Relaxed point defects in CuInTeS (I212121)

Each is one defect in a periodic cell, named by the atoms that it adds and removes. Nearby atoms may have rearranged, and its site needn't be the most stable one. Unless it was free, the lattice is the bulk crystal's, which may come from another functional.

One S vacancy (Cu12In12S11Te12, charge -2), loosely relaxed in r2SCAN+rVV10:
47
Lattice="-2.9168 -8.8333 -5.8556 2.9168 -8.8333 5.8556 -11.6674 0 0" pbc="T T T"
Te -10.469 -8.791 -5.586
In -5.801 -10.264 -4.249
Cu -8.889 -7.395 -4.116
Cu -2.758 -6.987 -4.016
In -12.384 -10.308 -3.637
S -4.261 -11.864 -2.959
S -10.095 -11.811 -3.027
S -7.445 -8.811 -2.938
S -10.082 -5.826 -2.922
S -4.26 -5.805 -2.817
In -12.326 -7.341 -2.222
Cu -8.639 -4.426 -1.852
Cu -2.707 -10.677 -1.833
Cu -8.931 -10.251 -1.793
Cu -2.816 -4.339 -1.707
In -11.554 -13.26 -1.639
In -5.877 -13.289 -1.586
In -5.816 -7.421 -1.556
Te -4.142 -9.141 -0.18
Te -10.463 -8.888 -0.225
Te -7.306 -11.417 -0.103
Te -10.072 -3.21 -0.057
Te -4.429 -15.029 0.02
Te -10.065 -14.891 -0.03
Te -7.242 -5.66 -0.001
Te -1.379 -5.616 0.038
Te -4.339 -3.155 0.022
Te -1.365 -11.654 0.093
Te -1.264 -17.355 0.159
In -8.86 -7.414 1.442
In -2.821 -7.357 1.546
In -2.963 -13.289 1.614
In -8.621 -13.146 1.604
Cu -5.754 -10.231 1.629
Cu 0.061 -10.176 1.729
Cu 0.133 -4.413 1.726
Cu -5.751 -4.473 1.797
S -7.19 -8.833 2.835
S -4.478 -11.691 2.886
S 1.371 -11.684 2.901
S -1.349 -8.843 3.025
S -4.489 -6.018 2.958
S 1.376 -5.925 2.964
Cu -5.773 -7.553 4.138
Cu 0.058 -7.395 4.181
In -8.668 -10.323 4.32
In -3.033 -10.241 4.434

One S vacancy (Cu12In12S11Te12, charge -1, atomic moments summing to 0.7 μB), relaxed in r2SCAN+rVV10:
47
Lattice="-2.9168 -8.8333 -5.8556 2.9168 -8.8333 5.8556 -11.6674 0 0" pbc="T T T"
Te -10.43 -8.774 -5.623
In -5.809 -10.253 -4.259
Cu -8.886 -7.374 -4.105
Cu -2.779 -7.007 -4.035
In -12.305 -10.228 -3.669
S -4.237 -11.862 -2.996
S -10.142 -11.788 -2.997
S -7.448 -8.806 -2.939
S -10.111 -5.829 -2.905
S -4.251 -5.804 -2.818
In -12.235 -7.401 -2.178
Cu -2.74 -10.627 -1.833
Cu -8.921 -10.254 -1.793
Cu -8.68 -4.426 -1.796
Cu -2.841 -4.323 -1.69
In -11.575 -13.295 -1.624
In -5.856 -13.272 -1.585
In -5.828 -7.41 -1.561
Te -4.157 -9.131 -0.168
Te -10.433 -8.9 -0.202
Te -7.298 -11.413 -0.103
Te -4.429 -15.038 0.014
Te -10.045 -14.916 -0.007
Te -7.253 -5.661 0.013
Te -1.381 -5.65 -0.027
Te -10.079 -3.189 0.003
Te -4.354 -3.163 0.043
Te -1.277 -17.355 0.14
Te -1.354 -11.617 0.052
In -8.833 -7.428 1.472
In -2.943 -13.293 1.577
In -8.633 -13.132 1.598
Cu -5.736 -10.261 1.641
In -2.838 -7.344 1.556
Cu 0.064 -10.18 1.736
Cu 0.112 -4.463 1.701
Cu -5.805 -4.444 1.803
S -7.163 -8.85 2.85
S -4.479 -11.741 2.891
S 1.365 -11.686 2.916
S -4.497 -5.972 2.946
S -1.361 -8.852 3.001
S 1.363 -5.945 2.958
Cu -5.761 -7.531 4.119
Cu 0.043 -7.414 4.171
In -8.667 -10.323 4.319
In -3.022 -10.268 4.402

One Te vacancy (Cu12In12S12Te11, charge +2), loosely relaxed in r2SCAN+rVV10:
47
Lattice="-2.9168 -8.8333 -5.8556 2.9168 -8.8333 5.8556 -11.6674 0 0" pbc="T T T"
In -11.686 -10.241 -4.368
In -5.718 -10.209 -4.324
Cu -8.711 -7.38 -4.087
Cu -3.106 -7.544 -3.738
S -10.091 -11.745 -3.02
S -4.223 -11.765 -2.936
S -1.554 -8.874 -2.865
S -7.375 -8.838 -2.949
S -10.073 -5.987 -2.882
S -4.243 -5.846 -2.858
In -11.91 -13.065 -1.915
Cu -8.795 -10.253 -1.858
Cu -8.777 -4.436 -1.796
Cu -2.818 -10.424 -1.693
Cu -2.951 -4.349 -1.699
In -5.794 -13.282 -1.63
In -11.717 -7.377 -1.485
In -5.802 -7.403 -1.546
Te -7.419 -11.616 -0.105
Te -7.433 -17.199 -0.004
Te -1.316 -17.205 -0.002
Te -4.373 -14.984 -0.009
Te -4.369 -9.196 -0.002
Te -10.206 -9.13 -0.004
Te -7.248 -5.593 -0.034
Te -1.504 -5.595 0.027
Te -10.21 -3.226 -0.002
Te -4.372 -3.049 -0.008
Te -1.334 -11.612 0.101
In -8.695 -7.381 1.48
In -2.942 -7.401 1.532
In -2.954 -13.282 1.621
Cu -5.924 -10.425 1.682
Cu -5.793 -4.348 1.688
Cu 0.024 -4.441 1.791
In -8.507 -13.066 1.897
Cu 0.047 -10.252 1.85
S -4.503 -5.847 2.847
S -4.525 -11.765 2.928
S -7.19 -8.879 2.857
S -1.372 -8.835 2.937
S 1.329 -5.99 2.871
S 1.346 -11.745 3.008
Cu -5.642 -7.543 3.729
Cu -0.032 -7.383 4.076
In -3.03 -10.204 4.313
In -8.727 -10.244 4.359

One Te vacancy (Cu12In12S12Te11, charge -2), loosely relaxed in r2SCAN+rVV10:
47
Lattice="-2.9168 -8.8333 -5.8556 2.9168 -8.8333 5.8556 -11.6674 0 0" pbc="T T T"
In -5.68 -10.147 -4.295
In -11.649 -10.293 -4.22
Cu -8.782 -7.369 -4.095
Cu -2.646 -7.108 -3.952
S -10.099 -5.874 -2.954
S -10.04 -11.686 -2.932
S -4.255 -11.748 -2.898
S -7.373 -8.811 -2.929
S -4.231 -5.818 -2.881
S -1.547 -8.802 -2.847
Cu -8.758 -4.411 -1.805
Cu -2.749 -10.442 -1.678
Cu -8.628 -10.336 -1.725
Cu -2.942 -4.27 -1.715
In -5.785 -7.369 -1.556
In -11.588 -7.296 -1.551
In -10.933 -13.939 -1.493
In -5.913 -13.172 -1.519
Te -1.145 -11.837 -0.153
Te -7.554 -17.203 -0.051
Te -1.189 -17.204 0.042
Te -4.373 -14.957 -0.004
Te -4.377 -9.223 -0.007
Te -10.216 -9.094 -0.009
Te -7.251 -5.591 -0.014
Te -1.499 -5.593 0.006
Te -10.205 -3.158 -0.005
Te -4.371 -2.962 -0.003
Te -7.595 -11.844 0.134
In -9.477 -13.938 1.476
In -2.838 -13.176 1.514
In -2.963 -7.366 1.546
In -8.824 -7.298 1.54
Cu -6 -10.447 1.667
Cu -0.123 -10.34 1.719
Cu -5.805 -4.27 1.707
Cu 0.011 -4.413 1.796
S -7.198 -8.803 2.839
S -4.49 -11.745 2.89
S 1.293 -11.686 2.924
S -1.374 -8.809 2.92
S 1.355 -5.874 2.943
S -4.514 -5.816 2.874
Cu -6.098 -7.11 3.946
Cu 0.035 -7.367 4.086
In -8.763 -10.295 4.21
In -3.067 -10.143 4.287

One In vacancy (Cu12In11S12Te12, charge -3), loosely relaxed in r2SCAN+rVV10:
47
Lattice="-2.9168 -8.8333 -5.8556 2.9168 -8.8333 5.8556 -11.6674 0 0" pbc="T T T"
In -11.715 -10.266 -4.301
In -5.831 -10.343 -4.273
Cu -8.732 -7.37 -4.128
Cu -2.936 -7.347 -4.059
S -4.268 -11.785 -2.901
S -10.143 -11.715 -2.911
S -7.38 -8.82 -2.934
S -1.599 -8.825 -2.898
S -10.075 -5.91 -2.931
S -4.267 -5.859 -2.896
Cu -8.757 -4.402 -1.766
In -5.954 -13.335 -1.696
Cu -8.699 -10.312 -1.748
Cu -3.061 -10.233 -1.672
Cu -2.792 -4.499 -1.664
In -11.698 -13.27 -1.599
In -5.718 -7.475 -1.47
In -11.769 -7.247 -1.478
Te -4.379 -14.959 -0.059
Te -7.283 -17.433 -0.045
Te -1.458 -17.42 -0.004
Te -10.211 -14.966 0.012
Te -7.183 -11.496 0.018
Te -1.473 -11.541 -0.018
Te -10.216 -9.098 -0.036
Te -7.292 -5.643 -0.024
Te -10.264 -3.233 0.022
Te -4.395 -3.187 -0.012
Te -4.142 -8.848 0.193
Te -1.674 -5.865 0.181
In -8.676 -13.244 1.545
In -8.753 -7.375 1.547
In -2.95 -13.263 1.589
Cu -5.68 -10.197 1.698
Cu -0.15 -4.509 1.691
Cu 0.053 -10.385 1.807
Cu -5.91 -4.361 1.811
S -1.291 -8.863 2.786
S -4.562 -5.845 2.832
S 1.392 -11.841 2.938
S -7.16 -8.821 2.918
S 1.317 -5.904 2.893
S -4.472 -11.745 2.951
Cu -0.03 -7.444 4.008
Cu -5.81 -7.293 4.041
In -2.762 -10.212 4.172
In -8.738 -10.309 4.253

One In vacancy (Cu12In11S12Te12, charge -2, atomic moments summing to 0.8 μB), loosely relaxed in r2SCAN+rVV10:
47
Lattice="-2.9168 -8.8333 -5.8556 2.9168 -8.8333 5.8556 -11.6674 0 0" pbc="T T T"
In -11.728 -10.308 -4.302
In -5.816 -10.328 -4.287
Cu -8.763 -7.4 -4.119
Cu -2.917 -7.333 -4.081
S -4.27 -11.782 -2.895
S -10.141 -11.722 -2.905
S -7.367 -8.82 -2.928
S -1.606 -8.834 -2.918
S -10.089 -5.924 -2.918
S -4.266 -5.866 -2.915
Cu -8.699 -10.307 -1.755
Cu -8.76 -4.409 -1.78
In -5.951 -13.335 -1.679
Cu -3.047 -10.228 -1.663
Cu -2.829 -4.494 -1.662
In -11.703 -13.26 -1.587
In -5.728 -7.449 -1.492
In -11.761 -7.299 -1.491
Te -7.306 -17.457 -0.045
Te -1.448 -17.4 -0.017
Te -4.403 -14.982 -0.044
Te -10.18 -14.945 0.01
Te -7.149 -11.454 0.009
Te -1.47 -11.548 -0.003
Te -10.218 -9.118 -0.022
Te -7.276 -5.622 -0.024
Te -10.3 -3.274 0.001
Te -4.4 -3.175 0.002
Te -4.075 -8.793 0.191
Te -1.739 -5.901 0.166
In -8.75 -7.363 1.537
In -2.962 -13.27 1.578
In -8.65 -13.225 1.55
Cu -5.661 -10.17 1.708
Cu -0.172 -4.528 1.701
Cu 0.05 -10.389 1.836
Cu -5.892 -4.36 1.827
S -1.299 -8.852 2.779
S -4.54 -5.847 2.83
S 1.386 -11.862 2.949
S -4.477 -11.733 2.948
S -7.15 -8.807 2.918
S 1.317 -5.907 2.9
Cu -0.045 -7.437 4.009
Cu -5.798 -7.288 4.039
In -8.741 -10.305 4.247
In -2.758 -10.205 4.176

One interstitial S atom (Cu12In12S13Te12, charge -2), loosely relaxed in r2SCAN+rVV10:
49
Lattice="-2.9168 -8.8333 -5.8556 2.9168 -8.8333 5.8556 -11.6674 0 0" pbc="T T T"
In -5.923 -10.031 -4.368
In -11.723 -10.372 -4.224
Cu -2.936 -7.37 -4.158
Cu -8.935 -7.446 -3.819
S -4.279 -5.845 -3.066
S -4.41 -11.446 -3.028
S -1.586 -8.808 -2.959
S -9.94 -11.621 -2.915
S -7.414 -8.764 -2.782
S -10.149 -5.899 -2.745
Cu -3.083 -4.143 -2.095
In -5.698 -13.393 -1.757
Cu -2.954 -10.224 -1.792
In -11.313 -13.227 -1.565
Cu -8.693 -10.235 -1.589
In -5.69 -7.336 -1.585
Cu -8.783 -4.46 -1.633
In -11.722 -7.396 -1.474
Te -1.783 -5.59 -0.467
Te -1.504 -17.249 -0.184
Te -1.45 -11.615 -0.167
Te -7.16 -11.608 -0.068
Te -7.176 -5.639 -0.035
Te -4.311 -3.161 0.029
Te -7.287 -17.523 0.084
Te -10.061 -14.976 0.137
Te -10.201 -9.048 0.131
Te -4.278 -9.033 0.086
Te -10.294 -3.299 0.121
Te -4.651 -15.062 0.322
In -2.961 -13.289 1.448
Cu -0.621 -4.197 1.385
In -8.604 -13.228 1.638
In -8.422 -7.463 1.609
Cu -5.736 -10.413 1.712
Cu -0.116 -10.429 1.711
In -2.83 -7.192 1.674
Cu -5.839 -4.351 1.768
S -10.226 -11.677 2.83
S -1.015 -5.892 2.845
S -4.555 -11.937 2.925
S -1.542 -9.161 2.941
S -9.672 -5.91 2.947
S -6.991 -8.997 2.993
S -4.663 -5.898 2.953
Cu -5.797 -7.441 4.174
In -3.066 -10.505 4.32
In -8.713 -10.306 4.347
Cu -0.578 -7.591 4.298

One interstitial S atom (Cu12In12S13Te12, charge -1, atomic moments summing to 0.8 μB), relaxed in r2SCAN+rVV10:
49
Lattice="-2.9168 -8.8333 -5.8556 2.9168 -8.8333 5.8556 -11.6674 0 0" pbc="T T T"
In -5.888 -10.113 -4.347
In -11.713 -10.351 -4.249
Cu -2.937 -7.365 -4.147
Cu -8.912 -7.503 -3.863
S -4.362 -11.478 -2.968
S -1.579 -8.804 -2.964
S -4.225 -5.858 -3.005
S -9.977 -11.632 -2.926
S -7.376 -8.788 -2.813
S -10.11 -5.895 -2.83
Cu -3.016 -4.206 -1.99
Cu -2.916 -10.21 -1.769
In -5.796 -13.359 -1.696
Cu -8.79 -4.442 -1.678
In -11.378 -13.233 -1.594
Cu -8.699 -10.235 -1.648
In -5.703 -7.335 -1.571
In -11.666 -7.396 -1.543
Te -1.675 -5.626 -0.368
Te -1.501 -17.283 -0.145
Te -1.438 -11.602 -0.138
Te -7.206 -5.627 -0.054
Te -7.291 -17.5 0.034
Te -7.2 -11.575 -0.048
Te -10.113 -14.981 0.089
Te -10.187 -9.052 0.087
Te -4.296 -9.054 0.077
Te -10.3 -3.261 0.072
Te -4.323 -3.194 0.052
Te -4.597 -15.018 0.33
In -2.897 -13.265 1.514
Cu -0.506 -4.258 1.498
In -8.648 -13.246 1.597
In -8.479 -7.431 1.595
Cu -5.742 -10.415 1.73
Cu -0.074 -10.409 1.693
In -2.908 -7.235 1.684
Cu -5.884 -4.364 1.773
S -10.254 -11.714 2.831
S -4.517 -11.896 2.942
S -1.469 -9.118 2.93
S -9.793 -5.874 2.896
S -1.153 -5.887 2.898
S -7.044 -8.985 2.959
S -4.703 -5.896 2.959
Cu -5.854 -7.446 4.145
In -2.996 -10.467 4.321
In -8.745 -10.305 4.295
Cu -0.501 -7.508 4.301

One interstitial Te atom (Cu12In12S12Te13, charge -2), loosely relaxed in r2SCAN+rVV10:
49
Lattice="-2.9168 -8.8333 -5.8556 2.9168 -8.8333 5.8556 -11.6674 0 0" pbc="T T T"
Te -10.087 -8.724 -5.623
Cu -2.796 -7.829 -4.244
In -11.555 -10.493 -4.124
Cu -8.615 -7.268 -4.062
In -5.556 -10.125 -3.963
S -4.08 -6.309 -3.207
S -13 -8.849 -2.879
S -9.977 -5.839 -2.897
S -7.347 -8.708 -2.813
S -10.159 -11.942 -2.65
S -3.821 -11.52 -2.732
Cu -2.621 -4.82 -2.209
In -5.705 -13.138 -1.83
Cu -8.705 -4.293 -1.773
Cu -8.753 -10.269 -1.749
In -5.69 -7.242 -1.551
Cu -2.595 -10.101 -1.515
In -11.613 -7.221 -1.504
Te -4.7 -3.566 -1.451
In -11.798 -13.367 -1.346
Te -7.263 -11.55 -0.142
Te -10.177 -15.136 0.035
Te -4.347 -14.797 0.036
Te -10.171 -9.025 0.024
Te -4.349 -9.038 0.035
Te -7.185 -5.5 0.041
Te -1.505 -5.507 0.025
Te -10.17 -3.188 0.032
Te -1.426 -11.545 0.203
In -8.563 -13.361 1.411
Te -3.977 -3.556 1.535
Cu -6.109 -10.098 1.582
In -8.744 -7.218 1.563
In -3.002 -7.241 1.615
Cu 0.074 -10.255 1.796
Cu 0.026 -4.297 1.829
In -2.968 -13.14 1.9
Cu -6.051 -4.836 2.283
S -10.194 -11.927 2.709
S -4.87 -11.522 2.781
S -7.375 -8.852 2.944
S -1.343 -8.708 2.864
S 1.282 -5.844 2.963
S -4.61 -6.334 3.287
In -3.151 -10.111 4.01
Cu -0.089 -7.268 4.126
In -8.807 -10.491 4.2
Cu -5.907 -7.851 4.309
Te 1.391 -8.716 5.687

One interstitial In atom (Cu12In13S12Te12, charge +3), loosely relaxed in r2SCAN+rVV10:
49
Lattice="-2.9168 -8.8333 -5.8556 2.9168 -8.8333 5.8556 -11.6674 0 0" pbc="T T T"
In -2.915 -10.307 -4.4
In -11.3 -10.322 -4.208
In -6.21 -10.333 -4.24
Cu -2.928 -7.545 -4.113
Cu -8.798 -7.342 -4.078
S -4.247 -5.972 -2.984
S -10.118 -5.841 -2.976
S -9.985 -11.878 -2.821
S -4.445 -11.732 -2.841
S -13.063 -8.85 -2.835
S -7.519 -8.764 -2.85
Cu -8.583 -4.535 -1.987
Cu -2.961 -4.486 -1.838
Cu -8.729 -10.324 -1.705
Cu -2.949 -10.27 -1.712
In -5.847 -7.321 -1.567
In -5.97 -13.441 -1.456
In -11.684 -13.285 -1.523
In -11.539 -7.205 -1.426
Te -1.645 -17.48 -0.101
Te -7.267 -17.362 -0.052
Te -4.45 -3.278 -0.079
Te -10.042 -3.182 -0.067
Te -10.262 -15.096 -0.021
Te -4.325 -15.041 0.035
Te -7.291 -11.558 0.02
Te -1.465 -11.51 -0.01
Te -10.214 -9.116 0.01
Te -4.416 -9.059 0.004
Te -7.327 -5.595 -0.012
Te -1.489 -5.535 0.008
In -8.841 -13.299 1.5
In -2.893 -7.363 1.527
In -8.78 -7.336 1.537
In -2.877 -13.254 1.56
Cu -5.851 -10.315 1.752
Cu -0.014 -10.306 1.755
Cu -5.828 -4.467 1.763
Cu -0.061 -4.311 1.779
S 1.262 -11.834 2.866
S -4.467 -11.744 2.876
S -7.173 -8.806 2.865
S -1.324 -8.818 2.891
S -4.516 -5.951 2.886
S 1.334 -5.801 2.869
Cu -0.116 -7.185 3.891
In -8.765 -10.344 4.014
Cu -5.862 -7.373 4.048
In -2.905 -10.28 4.241

One interstitial In atom (Cu12In13S12Te12, charge +1), loosely relaxed in r2SCAN+rVV10:
49
Lattice="-2.9168 -8.8333 -5.8556 2.9168 -8.8333 5.8556 -11.6674 0 0" pbc="T T T"
In -5.966 -10.089 -4.37
In -11.694 -10.37 -4.22
Cu -2.857 -7.372 -4.13
Cu -8.963 -7.462 -3.869
S -4.19 -5.872 -3.04
S -9.928 -11.662 -2.935
S -4.455 -11.552 -2.934
S -1.587 -8.84 -2.936
S -7.419 -8.742 -2.841
S -10.188 -5.903 -2.794
Cu -2.992 -4.309 -1.909
Cu -2.946 -10.264 -1.802
Cu -8.728 -10.199 -1.687
Cu -8.755 -4.512 -1.725
In -5.929 -13.23 -1.595
In -5.707 -7.311 -1.629
In -11.336 -13.137 -1.485
In -11.704 -7.421 -1.513
Te -1.46 -17.281 -0.099
Te -1.486 -11.574 -0.114
Te -1.679 -5.695 -0.15
Te -7.169 -5.63 -0.062
Te -7.324 -17.495 0.047
Te -7.33 -11.519 0.037
Te -4.407 -9.135 -0.008
Te -10.224 -3.23 -0.005
Te -4.345 -3.185 0.005
Te -10.083 -15 0.057
Te -10.239 -9.089 0.103
Te -4.693 -14.973 0.246
Cu -0.665 -3.798 1.203
In -2.893 -13.315 1.493
In -8.398 -7.546 1.471
In -3.031 -7.4 1.611
In -8.735 -13.253 1.652
Cu -0.099 -10.405 1.743
Cu -5.775 -10.441 1.775
Cu -5.809 -4.388 1.753
S -9.547 -5.716 2.695
S -4.514 -11.938 2.901
S 1.352 -11.728 2.91
S -1.537 -9.037 2.906
S -4.557 -5.891 2.939
S -7.003 -8.949 2.977
In -0.364 -5.819 2.962
Cu -5.779 -7.394 4.124
In -3.085 -10.47 4.316
In -8.733 -10.283 4.275
Cu -0.707 -7.874 4.601

One interstitial In atom (Cu12In13S12Te12, charge +2, atomic moments summing to 0.7 μB), relaxed in r2SCAN+rVV10:
49
Lattice="-2.9168 -8.8333 -5.8556 2.9168 -8.8333 5.8556 -11.6674 0 0" pbc="T T T"
In -2.905 -10.31 -4.367
In -11.396 -10.316 -4.214
In -6.126 -10.339 -4.234
Cu -2.937 -7.504 -4.113
Cu -8.785 -7.359 -4.087
S -4.256 -5.953 -2.975
S -10.073 -5.84 -2.974
S -7.504 -8.79 -2.864
S -10.004 -11.845 -2.842
S -4.473 -11.825 -2.804
S -13.05 -8.755 -2.799
Cu -8.564 -4.496 -1.975
Cu -2.956 -4.48 -1.821
Cu -8.732 -10.323 -1.696
Cu -2.94 -10.29 -1.709
In -5.851 -7.334 -1.581
In -6 -13.441 -1.481
In -11.668 -13.28 -1.539
In -11.529 -7.192 -1.435
Te -1.656 -17.439 -0.139
Te -4.435 -3.259 -0.061
Te -10.019 -3.215 -0.146
Te -7.278 -17.382 -0.041
Te -10.257 -15.085 -0.014
Te -4.347 -15.039 0.023
Te -7.316 -11.574 0.036
Te -1.447 -11.511 -0.023
Te -10.206 -9.097 0.025
Te -4.42 -9.075 -0.012
Te -7.304 -5.602 -0.007
Te -1.486 -5.534 0.025
In -8.83 -13.309 1.533
In -2.876 -13.261 1.534
In -2.923 -7.354 1.525
In -8.767 -7.335 1.547
Cu -5.852 -10.322 1.74
Cu -0.023 -4.296 1.741
Cu -0.018 -10.304 1.753
Cu -5.822 -4.448 1.774
S -4.436 -11.736 2.85
S 1.26 -11.832 2.875
S -7.198 -8.842 2.865
S -1.344 -8.809 2.874
S -4.567 -5.983 2.9
S 1.341 -5.795 2.864
Cu -0.106 -7.193 3.89
In -8.785 -10.349 4.076
Cu -5.895 -7.426 4.06
In -2.9 -10.278 4.241

S in place of one Cu atom (Cu11In12S13Te12, charge +1), loosely relaxed in r2SCAN+rVV10:
48
Lattice="-2.9168 -8.8333 -5.8556 2.9168 -8.8333 5.8556 -11.6674 0 0" pbc="T T T"
In -11.504 -10.514 -4.322
In -5.691 -10.144 -4.27
Cu -8.775 -7.357 -4.103
S -3.096 -6.857 -3.303
S -4.276 -11.8 -2.951
S -13.068 -9.119 -3.011
S -9.972 -11.903 -2.871
S -7.412 -8.799 -2.941
S -10.128 -5.924 -2.941
S -4.466 -5.453 -2.589
Cu -2.822 -10.45 -1.826
Cu -8.738 -10.285 -1.769
Cu -8.78 -4.426 -1.839
In -11.819 -7.403 -1.676
In -11.608 -13.37 -1.555
In -5.84 -13.262 -1.578
In -5.927 -7.383 -1.486
Cu -2.862 -4.124 -1.548
Te -1.358 -17.37 -0.151
Te -4.314 -9.151 -0.111
Te -10.23 -9.031 -0.072
Te -10.213 -3.242 -0.059
Te -7.282 -17.446 -0.016
Te -4.369 -15.02 -0.029
Te -7.353 -11.577 0
Te -1.37 -11.565 -0.023
Te -7.296 -5.551 0.002
Te -1.477 -5.609 0.025
Te -10.297 -15.243 0.083
Te -4.383 -3.016 0.14
In -8.821 -13.357 1.546
In -3.029 -13.162 1.468
In -2.952 -7.376 1.53
In -8.783 -7.321 1.518
Cu -5.833 -10.31 1.67
Cu 0.035 -10.267 1.704
Cu -5.735 -4.483 1.759
Cu 0.008 -4.41 1.754
S -7.173 -8.822 2.827
S 1.327 -11.77 2.862
S -4.536 -11.734 2.905
S -1.339 -8.83 2.852
S 1.332 -5.875 2.91
S -4.525 -5.945 2.966
Cu -5.839 -7.467 4.048
Cu 0.003 -7.398 4.023
In -8.735 -10.341 4.194
In -2.897 -10.279 4.212

Te in place of one Cu atom (Cu11In12S12Te13, charge +3), loosely relaxed in r2SCAN+rVV10:
48
Lattice="-2.9168 -8.8333 -5.8556 2.9168 -8.8333 5.8556 -11.6674 0 0" pbc="T T T"
In -11.379 -10.62 -4.477
In -5.835 -10.235 -4.291
Cu -8.784 -7.371 -4.128
Te -2.937 -7.554 -3.289
S -4.266 -11.777 -3.004
S -7.471 -8.825 -2.959
S -10.041 -5.885 -2.952
S -9.935 -11.896 -2.884
S -12.759 -9.27 -2.815
S -4.642 -5.59 -2.795
Cu -8.705 -10.323 -1.776
Cu -2.939 -10.319 -1.796
Cu -8.785 -4.35 -1.822
Cu -2.958 -4.38 -1.785
In -5.862 -13.245 -1.661
In -11.646 -13.241 -1.543
In -11.472 -7.406 -1.54
In -6.052 -7.332 -1.511
Te -4.473 -9.133 -0.075
Te -1.487 -5.699 -0.116
Te -10.304 -3.231 -0.055
Te -7.26 -17.454 -0.047
Te -1.515 -17.181 0.004
Te -10.137 -14.982 0.037
Te -4.45 -14.981 -0.047
Te -7.294 -11.563 -0.013
Te -1.451 -11.474 0
Te -10.09 -9.132 0.05
Te -7.361 -5.515 0.034
Te -4.345 -3.158 0.01
In -3.119 -13.094 1.436
In -2.944 -7.415 1.506
In -8.742 -7.302 1.591
In -8.749 -13.22 1.656
Cu -5.726 -4.476 1.731
Cu -0.052 -4.48 1.709
Cu -5.937 -10.287 1.775
Cu 0.056 -10.313 1.753
S -1.292 -8.824 2.845
S -4.558 -11.671 2.928
S -7.172 -8.77 2.936
S -4.484 -5.949 2.897
S 1.349 -5.821 2.92
S 1.332 -11.727 2.977
Cu -0.129 -7.207 3.927
Cu -5.807 -7.37 4.085
In -2.847 -10.289 4.215
In -8.765 -10.2 4.317

Te in place of one Cu atom (Cu11In12S12Te13, charge +1), loosely relaxed in r2SCAN+rVV10:
48
Lattice="-2.9168 -8.8333 -5.8556 2.9168 -8.8333 5.8556 -11.6674 0 0" pbc="T T T"
In -5.803 -10.17 -4.377
Cu -8.815 -7.359 -4.149
Te -2.257 -7.978 -3.104
S -7.445 -8.785 -2.994
S -10.107 -5.842 -3.009
S -9.904 -11.943 -2.936
S -4.322 -11.634 -2.895
S -4.358 -5.801 -2.857
S -12.465 -9.877 -2.613
Cu -8.799 -10.243 -1.852
Cu -8.783 -4.408 -1.831
Cu -2.999 -4.338 -1.751
Cu -2.878 -10.263 -1.681
In -11.677 -13.213 -1.579
In -5.893 -13.173 -1.602
In -5.909 -7.335 -1.591
In -11.739 -7.027 -1.465
Te -1.457 -17.277 -0.134
Te -4.451 -14.944 -0.053
Te -10.271 -8.964 -0.113
Te -10.356 -3.269 -0.133
Te -7.359 -17.419 -0.042
Te -10.292 -15.005 0.016
Te -7.398 -11.455 -0.038
Te -4.437 -9.111 -0.008
Te -7.31 -5.572 -0.025
Te -4.42 -3.074 -0.018
Te -1.502 -11.578 0.122
Te -1.582 -5.407 0.178
In -8.429 -1.931 1.216
In -8.814 -13.235 1.531
In -8.812 -7.307 1.525
In -3.044 -13.269 1.617
In -2.943 -7.349 1.551
Cu 0.044 -10.243 1.696
Cu -5.689 -4.505 1.693
Cu -5.927 -10.342 1.754
Cu -0.022 -4.27 1.883
S -1.321 -8.783 2.846
S -4.554 -11.712 2.941
S 1.283 -11.748 2.892
S -7.189 -8.773 2.851
S 1.317 -5.795 2.903
S -4.505 -5.934 2.961
Cu -0.054 -7.286 4.015
Cu -5.934 -7.328 4.083
In -8.807 -10.23 4.203
In -2.914 -10.204 4.189

Te in place of one Cu atom (Cu11In12S12Te13, charge +2, atomic moments summing to 0.7 μB), loosely relaxed in r2SCAN+rVV10:
48
Lattice="-2.9168 -8.8333 -5.8556 2.9168 -8.8333 5.8556 -11.6674 0 0" pbc="T T T"
In -11.385 -10.642 -4.49
In -5.797 -10.2 -4.337
Cu -8.776 -7.37 -4.132
Te -2.868 -7.619 -3.156
S -4.256 -11.704 -2.972
S -7.446 -8.816 -2.974
S -10.052 -5.891 -2.957
S -9.955 -11.91 -2.867
S -12.654 -9.291 -2.757
S -4.587 -5.598 -2.769
Cu -8.714 -10.307 -1.794
Cu -2.898 -10.223 -1.794
Cu -8.792 -4.357 -1.827
In -5.83 -13.214 -1.654
Cu -2.948 -4.326 -1.735
In -11.677 -13.259 -1.53
In -11.499 -7.334 -1.479
In -6.051 -7.31 -1.526
Te -1.516 -17.28 -0.183
Te -4.434 -14.981 -0.063
Te -4.476 -9.115 -0.079
Te -10.311 -3.228 -0.073
Te -7.265 -17.451 -0.041
Te -7.319 -11.563 -0.02
Te -1.477 -11.482 0.002
Te -10.085 -9.104 0.047
Te -1.499 -5.63 -0.026
Te -7.363 -5.506 0.033
Te -4.367 -3.137 0.041
Te -10.247 -15.071 0.083
In -3.093 -13.142 1.464
In -2.971 -7.389 1.518
In -8.765 -13.284 1.597
In -8.743 -7.288 1.597
Cu 0.048 -10.312 1.724
Cu -0.065 -4.41 1.747
Cu -5.93 -10.326 1.759
Cu -5.735 -4.48 1.752
S -1.328 -8.828 2.812
S 1.32 -11.782 2.908
S -4.542 -11.688 2.925
S -7.148 -8.774 2.9
S -4.492 -5.934 2.939
S 1.329 -5.808 2.903
Cu -0.105 -7.265 3.922
Cu -5.833 -7.368 4.104
In -8.77 -10.262 4.207
In -2.85 -10.283 4.211
